Relaxed surfaces of Ni3Rh2 (Immm)

Miller indices refer to the conventional cell with roughly a = 2.6 Å, b = 3.6 Å, c = 13.1 Å. A slab's termination, or an adsorbate's site, needn't be the most stable one. Unless it was free, the lattice is the bulk crystal's, which may come from another functional.

A (110) slab (12 Ni and 8 Rh atoms, net moment 16.6 μB), relaxed in RPBE:
20
Lattice="4.5236 0 0 -2.2618 6.5538 0 0 0 20.7709" pbc="T T F"
Ni 4.498 0 7.227
Rh 2.261 1.348 7.181
Ni -0.036 2.625 7.241
Ni 2.226 3.929 7.241
Rh -0.001 5.206 7.181
Ni 2.971 0 9.306
Rh 0.713 1.341 9.307
Ni 2.972 2.625 9.33
Ni 0.71 3.929 9.33
Rh -1.549 5.213 9.307
Ni 1.454 2.625 11.441
Ni -0.808 3.929 11.441
Ni 1.455 0 11.465
Rh 3.713 1.341 11.464
Rh 1.451 5.213 11.464
Ni 4.451 0 13.544
Ni -0.061 2.625 13.53
Ni 2.2 3.929 13.53
Rh 2.165 1.348 13.59
Rh -0.097 5.206 13.59

A (110) slab with S added as an adsorbate (24 Ni, 16 Rh and 1 S atoms, net moment 31.2 μB), relaxed in RPBE with the first 20 atoms held:
41
Lattice="2.2618 6.5538 0 -9.0471 0 0 0 0 20.7709" pbc="T T F"
Rh -6.786 1.348 5.931
Rh -2.263 1.348 5.931
Rh -4.524 5.206 5.931
Rh -0.001 5.206 5.931
Ni -4.549 0 5.977
Ni -0.025 0 5.977
Ni -4.56 2.625 5.991
Ni -0.036 2.625 5.991
Ni -6.822 3.929 5.991
Ni -2.298 3.929 5.991
Ni -6.076 0 8.056
Ni -1.552 0 8.056
Rh -8.334 1.341 8.057
Rh -3.81 1.341 8.057
Ni -6.075 2.625 8.08
Ni -1.552 2.625 8.08
Ni -3.814 3.929 8.08
Ni 0.71 3.929 8.08
Rh -6.072 5.213 8.057
Rh -1.549 5.213 8.057
Ni -3.065 0.003 10.214
Rh -5.327 1.34 10.215
Rh -0.818 1.337 10.212
Ni -7.595 2.624 10.187
Ni -3.067 2.632 10.169
Ni -5.329 3.931 10.187
Ni -0.81 3.924 10.17
Rh -3.065 5.216 10.217
Rh 1.442 5.217 10.211
Ni -5.335 6.553 10.219
Ni -4.601 0.006 12.3
Rh -6.862 1.342 12.328
Ni -4.561 2.633 12.272
Ni -0.031 2.657 12.254
Ni -6.803 3.891 12.261
Ni -2.311 3.927 12.262
Rh -4.6 5.207 12.33
Rh -2.353 1.395 12.412
Rh -0.092 5.167 12.408
Ni 2.233 6.55 12.371
S -1.492 0.001 13.965

A (110) slab with S added as an adsorbate (24 Ni, 16 Rh and 1 S atoms, net moment 31.1 μB), relaxed in RPBE with the first 20 atoms held:
41
Lattice="2.2618 6.5538 0 -9.0471 0 0 0 0 20.7709" pbc="T T F"
Rh -6.786 1.348 5.931
Rh -2.263 1.348 5.931
Rh -4.524 5.206 5.931
Rh -0.001 5.206 5.931
Ni -4.549 0 5.977
Ni -0.025 0 5.977
Ni -4.56 2.625 5.991
Ni -0.036 2.625 5.991
Ni -6.822 3.929 5.991
Ni -2.298 3.929 5.991
Ni -6.076 0 8.056
Ni -1.552 0 8.056
Rh -8.334 1.341 8.057
Rh -3.81 1.341 8.057
Ni -6.075 2.625 8.08
Ni -1.552 2.625 8.08
Ni -3.814 3.929 8.08
Ni 0.71 3.929 8.08
Rh -6.072 5.213 8.057
Rh -1.549 5.213 8.057
Ni -7.597 0.008 10.218
Ni -3.069 0 10.194
Rh -5.337 1.34 10.213
Rh -0.82 1.339 10.206
Ni -7.591 2.623 10.189
Ni -3.069 2.624 10.187
Ni -5.337 3.928 10.195
Ni -0.8 3.935 10.204
Rh -3.069 5.213 10.206
Rh 1.444 5.21 10.216
Ni -0.047 0.02 12.28
Rh -2.371 1.319 12.321
Ni -4.568 2.626 12.267
Ni -0.095 2.565 12.324
Ni -6.796 3.931 12.332
Ni -2.354 3.92 12.273
Rh -4.597 5.211 12.322
Ni -2.327 6.544 12.287
Rh -6.85 1.305 12.358
Rh -0.105 5.245 12.428
S 0.77 3.751 13.893

A (110) slab with S added as an adsorbate (24 Ni, 16 Rh and 1 S atoms, net moment 31.1 μB), relaxed in RPBE with the first 20 atoms held:
41
Lattice="2.2618 6.5538 0 -9.0471 0 0 0 0 20.7709" pbc="T T F"
Rh -6.786 1.348 5.931
Rh -2.263 1.348 5.931
Rh -4.524 5.206 5.931
Rh -0.001 5.206 5.931
Ni -4.549 0 5.977
Ni -0.025 0 5.977
Ni -4.56 2.625 5.991
Ni -0.036 2.625 5.991
Ni -6.822 3.929 5.991
Ni -2.298 3.929 5.991
Ni -6.076 0 8.056
Ni -1.552 0 8.056
Rh -8.334 1.341 8.057
Rh -3.81 1.341 8.057
Ni -6.075 2.625 8.08
Ni -1.552 2.625 8.08
Ni -3.814 3.929 8.08
Ni 0.71 3.929 8.08
Rh -6.072 5.213 8.057
Rh -1.549 5.213 8.057
Ni -7.6 0.004 10.206
Rh -5.332 1.331 10.219
Rh -0.823 1.332 10.217
Ni -7.6 2.63 10.188
Ni -3.077 2.622 10.185
Ni -5.337 3.925 10.189
Ni -0.817 3.933 10.184
Rh -3.07 5.221 10.219
Rh 1.438 5.225 10.215
Ni -0.803 6.552 10.199
Rh -6.896 1.349 12.326
Ni -0.061 2.613 12.276
Ni -4.614 2.659 12.267
Ni -6.85 3.923 12.279
Ni -2.348 3.913 12.262
Rh -4.638 5.214 12.326
Ni 2.199 6.548 12.284
Ni -4.644 0.002 12.38
Rh -2.34 1.414 12.413
Rh -0.072 5.126 12.415
S -0.902 6.548 13.944
